Relaxed structures from a DFT study of a regular In-O bond near the interface of amorphous HfO2 on amorphous InGaZn4O7

They can include metastable forms and reference structures, such as a clean host or a free molecule. Learned potentials proposed many of the starting structures, and made any amorphous part.

A reaction's end (FGa11HHf40In11O157Zn44), relaxed in HSE06:
265
Lattice="11 0 0 0 11 0 0 0 26.5684" pbc="T T T"
O 2.945 6.457 0.579
O 10.962 7.098 0.568
In 1.627 2.526 0.82
F 7.353 2.853 0.913
O 9.65 9.478 0.932
O 6.596 8.925 1.025
Zn 0.063 10.834 1.077
Zn 7.302 7.097 1.153
O 1.867 10.017 1.238
O 5.429 0.176 1.408
Zn 5.56 2.076 1.357
O 1.306 4.471 1.395
O 6.149 5.545 1.376
Zn 2.779 8.347 1.361
In 7.835 10.411 1.744
Zn 3.422 0.058 1.957
O 0.047 1.621 2.019
Zn 4.377 5.979 1.961
Zn 10.14 7.906 2.203
O 2.794 1.861 2.407
Zn 7.073 4.275 2.581
O 9.056 4.084 2.75
Zn 5.436 9.005 2.725
Ga 9.528 2.367 2.846
O 8.416 7.199 2.809
O 4.056 7.748 2.807
O 5.506 3.202 2.873
O 8.491 0.869 2.966
Zn 1.43 5.148 3.163
O 3.417 5.393 3.597
Zn 1.125 1.746 3.728
O 0.124 6.525 3.664
O 6.913 9.806 3.694
In 3.74 3.228 3.815
O 4.069 10.439 3.809
O 10.201 9.179 3.923
In 9.082 5.67 4.163
Zn 9.63 0.051 4.441
Zn 5.75 0.235 4.444
O 1.738 3.524 4.394
Zn 8.199 8.584 4.456
O 10.216 1.95 4.614
O 7.157 4.83 4.593
Ga 3.537 6.988 4.629
O 2.175 8.363 4.607
Ga 0.379 8.006 4.766
O 1.55 0.363 5.081
O 4.963 2.015 5.123
Ga 2.845 10.023 5.103
Zn 6.365 3.324 5.399
O 5.065 7.399 5.585
O 8.273 7.14 5.709
Zn 1.09 4.66 5.899
O 10.102 4.968 5.901
Zn 6.506 6.107 5.988
Zn 9.635 3.062 6.141
O 8.853 10.437 6.097
O 2.439 6.086 6.239
O 6.005 10.841 6.417
Ga 1.215 1.331 6.614
O 0.09 7.933 6.573
O 7.792 2.422 6.728
Zn 5.388 8.943 6.734
O 3.379 9.542 6.846
Zn 4.674 1.276 6.857
O 5.399 4.531 6.857
Ga 7.671 0.52 6.966
O 0.557 2.999 6.959
In 9.488 6.557 7.344
Zn 10.181 9.595 7.279
O 2.858 1.153 7.489
Zn 3.751 5.295 7.509
Zn 2.001 7.656 7.534
O 0.145 0.286 7.692
O 7.702 5.482 8.04
O 6.363 8.316 8.343
In 6.639 3.651 8.38
O 5.28 2.048 8.543
Ga 2.701 10.465 8.465
Zn 0.682 3.894 8.734
O 10.731 5.59 8.749
O 9.408 8.42 8.713
O 7.709 0.266 8.769
O 3.518 6.895 8.829
O 1.522 9.081 8.828
O 2.651 4.165 8.919
Zn 3.324 2.353 9.227
Ga 0.278 0.917 9.426
Zn 4.657 8.355 9.451
In 6.769 6.449 9.603
O 4.223 10.251 9.604
Zn 5.758 0.554 9.658
O 10.724 2.586 9.814
In 7.717 9.344 9.788
O 2.061 0.753 9.871
O 5.374 4.911 10.038
In 10.944 8.942 10.226
Zn 8.282 1.349 10.445
O 7.391 3.118 10.402
O 10.148 10.875 10.381
In 3.339 5.526 10.456
Ga 10.303 5.924 10.476
O 6.101 7.995 10.84
O 8.457 6.118 10.885
O 4.092 2.085 11.055
O 0.524 7.156 11.061
O 6.933 10.98 11.111
Zn 5.588 3.357 11.341
O 8.951 8.869 11.469
In 3.344 10.977 11.541
Zn 8.451 4.259 11.617
O 10.453 4.549 11.714
Zn 10.788 2.612 11.767
O 3.721 6.966 12.012
O 1.613 9.823 11.957
O 2.338 4.616 12.091
Zn 2.05 7.969 12.149
Zn 9.461 10.601 12.242
O 9.109 1.586 12.304
Zn 2.765 2.671 12.4
Zn 8.318 7.392 12.524
Ga 5.191 7.961 12.535
O 4.74 9.743 12.589
O 1.042 1.827 12.98
Zn 6.399 10.783 12.958
Zn 0.596 5.43 13.072
O 5.16 4.006 13.168
O 6.555 7.051 13.408
O 3.749 0.932 13.476
O 8.192 4.091 13.544
Zn 3.495 5.067 13.661
Zn 1.058 10.852 13.694
O 6.558 1.612 13.806
O 1.41 7.113 13.762
Ga 8.284 2.26 13.86
Zn 6.499 5.103 13.939
O 9.555 6.657 13.863
O 10.21 9.962 13.905
Zn 10.753 8.103 14.332
O 7.181 9.606 14.325
O 2.965 3.186 14.402
O 10.941 4.249 14.627
Zn 4.091 10.258 14.61
Hf 4.822 2.229 14.69
O 4.532 8.21 14.738
O 2.196 9.729 14.899
Hf 1.141 2.671 14.983
O 9.3 1.521 15.2
Hf 9.266 5.236 15.293
Hf 2.596 7.71 15.395
Hf 8.771 10.304 15.424
O 3.103 5.75 15.459
Hf 6.53 7.856 15.524
O 0.965 0.848 15.627
O 7.253 5.892 15.587
O 4.795 0.696 16.042
O 5.094 3.773 16.054
O 0.661 7.926 16.144
O 8.489 8.328 16.122
O 8.169 3.758 16.219
O 7.575 0.432 16.625
O 10.271 9.961 16.688
O 1.846 3.28 16.801
Hf 1.323 10.234 16.864
O 5.399 6.568 17.021
O 5.894 9.098 17.041
Hf 3.371 4.628 17.145
O 9.783 5.988 17.068
Hf 8.742 2.086 17.222
O 2.925 8.747 17.166
Hf 6.588 4.718 17.352
Hf 10.145 7.966 17.49
Hf 5.85 0.063 17.694
O 10.257 3.481 18.031
O 1.944 0.643 18.106
Hf 4.487 7.934 18.173
O 10.13 1.008 18.319
O 7.249 2.857 18.334
O 2.972 6.229 18.355
Hf 0.909 2.255 18.494
O 4.885 4.274 18.499
O 7.691 5.848 18.743
O 0.454 9.26 18.656
O 8.788 8.643 18.924
O 4.696 9.892 18.993
O 7.439 0.259 19.099
Hf 9.591 5.092 19.142
O 5.096 1.491 19.243
O 2.309 3.795 19.169
O 0.179 6.661 19.187
Hf 9.312 10.605 19.598
O 5.589 7.393 19.839
Hf 4.16 3.231 20.076
Hf 1.797 5.658 20.06
Hf 7.651 7.589 20.21
Hf 7.201 2.011 20.34
O 8.664 3.62 20.371
Hf 1.105 8.872 20.45
O 0.641 1.962 20.491
Hf 4.384 0.002 20.601
O 10.948 4.627 20.718
O 2.68 7.534 20.702
O 2.431 10.338 20.754
O 8.97 1.141 20.872
O 8.973 6.352 20.921
O 5.879 3.47 21.071
O 10.851 10.371 21.053
O 3.345 1.698 21.2
O 3.442 4.874 21.246
O 8.355 9.487 21.27
O 6.154 0.554 21.536
Hf 10.06 2.755 21.521
Hf 4.663 7.402 21.688
O 4.821 9.426 21.848
Hf 1.593 0.809 21.954
O 10.956 7.953 22.023
O 6.758 7.867 22.115
O 1.342 5.868 22.333
Hf 10.168 5.896 22.469
Hf 6.764 9.915 22.565
O 7.743 2.565 22.653
O 5.59 5.917 22.727
O 1.528 3.005 22.841
Hf 6.391 4.126 22.943
Hf 9.984 9.91 22.927
O 10.783 1.118 23.009
Hf 2.732 4.473 23.126
O 1.349 9.744 23.111
O 10.192 3.947 23.182
O 3.562 7.542 23.393
Hf 1.522 7.673 23.449
O 8.212 5.545 23.458
O 8.277 10.937 23.513
O 4.492 3.449 23.572
O 2.525 0.838 23.819
O 8.849 8.336 23.814
Hf 7.112 7.145 24.152
O 6.171 9.041 24.439
Hf 7.682 1.617 24.479
O 10.914 6.751 24.452
Hf 0.311 2.515 24.551
O 5.728 0.86 24.663
O 2.406 5.731 24.728
Hf 3.984 1.942 24.937
O 7.001 3.624 24.879
Zn 8.982 4.247 24.921
O 10.656 9.816 24.92
Hf 1.795 10.432 25.138
O 9.394 2.188 25.174
O 5.617 6.244 25.316
O 1.994 8.384 25.307
O 2.192 3.06 25.403
Hf 3.864 7.155 25.423
O 10.817 4.231 25.693
Hf 9.876 8.113 25.688
H 8.387 10.573 25.871
O 3.608 0.151 25.968
O 0.773 0.981 26.044
O 8.181 7.075 25.957
Hf 5.532 10.196 26.103
O 7.648 0.088 26.216
Zn 5.925 4.455 26.309
Hf 1.064 5.642 26.344
O 4.625 2.986 26.501
O 4.292 8.701 26.548
